Relaxed structures: Zn0.875Cd0.125Se/Hg0.125Zn0.625Mg0.25Se on Zn0.875Cd0.125Se(001)

Each layer is strained to the substrate's lattice, and an alloy is one quasirandom cell.

Bulk Hg0.125Zn0.625Mg0.25Se, strained in its (001) plane (2 Hg, 4 Mg, 16 Se and 10 Zn atoms), relaxed in r2SCAN+rVV10:
32
Lattice="8.0695 0 0 0 8.0695 0 0 0 11.76" pbc="T T T"
Hg 0.002 0.074 0.787
Mg 4.034 0.053 0.76
Mg 4.034 3.984 0.761
Zn 8.061 4.003 0.83
Se 1.963 4.018 2.276
Se 6.1 4.016 2.284
Se 2.088 0.003 2.404
Se 5.981 0.002 2.405
Zn 1.998 2.048 3.738
Zn 6.073 2.043 3.728
Zn 1.995 6.011 3.736
Zn 6.077 6.013 3.735
Se 8.063 2.018 5.137
Se 4.042 2.071 5.084
Se 4.037 5.975 5.117
Se 0.001 6.049 5.179
Mg 4.04 0.008 6.569
Zn 8.052 0.026 6.563
Zn 4.059 4 6.552
Zn 8.055 4.008 6.558
Se 2.025 3.912 7.916
Se 1.948 0.119 8.009
Se 6.054 3.995 7.978
Se 6.113 0.06 8.054
Zn 1.996 2.05 9.507
Zn 6.074 2.052 9.475
Hg 2.005 6.013 9.496
Mg 6.063 6.044 9.499
Se 4.038 2.02 10.884
Se 8.067 2.166 10.93
Se 8.004 5.928 11.116
Se 4.111 6.054 11.092

A superlattice of the two layers (3 Cd, 3 Hg, 6 Mg, 48 Se and 36 Zn atoms), relaxed in r2SCAN:
96
Lattice="8.0695 0 0 0 8.0695 0 0 0 34.7408" pbc="T T T"
Cd 4.041 4.046 0.741
Zn 8.066 4.04 0.719
Zn 4.033 8.041 0.7
Zn 8.062 8.041 0.72
Se 2.018 8.044 2.121
Se 6.044 8.052 2.137
Se 6.163 4.045 2.248
Se 1.908 4.051 2.23
Zn 1.998 1.989 3.531
Zn 6.072 1.989 3.567
Zn 1.996 6.076 3.601
Zn 6.073 6.078 3.61
Se 4.014 2.018 4.925
Se 0.022 2.003 4.961
Se 0.005 6.064 5.023
Se 4.029 6.052 4.985
Zn 0.026 0.025 6.379
Zn 4.007 0.026 6.353
Zn 0.028 4.009 6.381
Zn 4.007 4.011 6.368
Se 6.055 0.103 7.694
Se 6.051 3.922 7.724
Se 2.009 0.004 7.796
Se 2.019 4.035 7.831
Zn 1.995 1.999 9.225
Zn 6.078 1.993 9.224
Zn 1.992 6.076 9.224
Cd 6.081 6.061 9.221
Se 4.038 1.901 10.575
Se 0.002 2.018 10.674
Se 3.929 6.176 10.683
Se 0.108 6.054 10.78
Zn 0.023 0.03 12.132
Zn 0.028 4.008 12.129
Cd 4.026 4.005 12.107
Zn 4.014 0.034 12.158
Se 6.066 0.015 13.538
Se 2.005 0.039 13.585
Se 1.927 4.022 13.643
Se 6.157 4.036 13.602
Zn 1.998 2.02 15.028
Zn 6.074 2.012 14.974
Zn 1.997 6.075 14.968
Zn 6.076 6.073 14.96
Se 4.039 6.062 16.33
Se 4.05 2.019 16.369
Se 8.057 2.125 16.413
Se -0.001 5.971 16.379
Mg 4.033 4.055 17.889
Zn 8.061 4.063 17.916
Mg 4.037 8.06 17.891
Hg 0.001 0.007 17.964
Se 1.955 4.053 19.386
Se 6.106 4.058 19.388
Se 2.105 8.056 19.538
Se 5.966 8.053 19.536
Zn 1.997 2.058 20.825
Zn 6.074 2.058 20.814
Zn 1.996 6.014 20.879
Zn 6.074 6.016 20.88
Se 8.061 2.018 22.236
Se 4.043 2.083 22.178
Se 4.036 5.99 22.257
Se 8.068 6.054 22.313
Mg 4.054 0.036 23.684
Zn 8.05 0.035 23.691
Zn 4.059 4.002 23.661
Zn 8.052 4.003 23.67
Se 2.026 3.913 25.023
Se 1.959 0.119 25.121
Se 6.05 3.985 25.09
Se 6.112 0.054 25.185
Zn 2.002 2.053 26.61
Zn 6.065 2.053 26.605
Hg 2.014 6.011 26.614
Mg 6.068 6.022 26.616
Se 4.031 2.029 28.011
Se 0 2.185 28.029
Se 8.006 5.903 28.226
Se 4.119 6.045 28.215
Mg 4.033 0.051 29.631
Hg 8.064 0.077 29.6
Mg 4.031 3.984 29.661
Zn 8.057 3.99 29.726
Se 2.061 0.004 31.229
Se 5.999 0.008 31.238
Se 1.965 3.991 31.177
Se 6.09 3.984 31.19
Zn 1.985 2.002 32.629
Zn 6.081 1.998 32.637
Zn 1.984 6.027 32.572
Zn 6.081 6.028 32.57
Se 4.034 6.128 33.918
Se 4.031 1.922 33.975
Se 8.065 6.036 34.026
Se 0 2.008 34.076
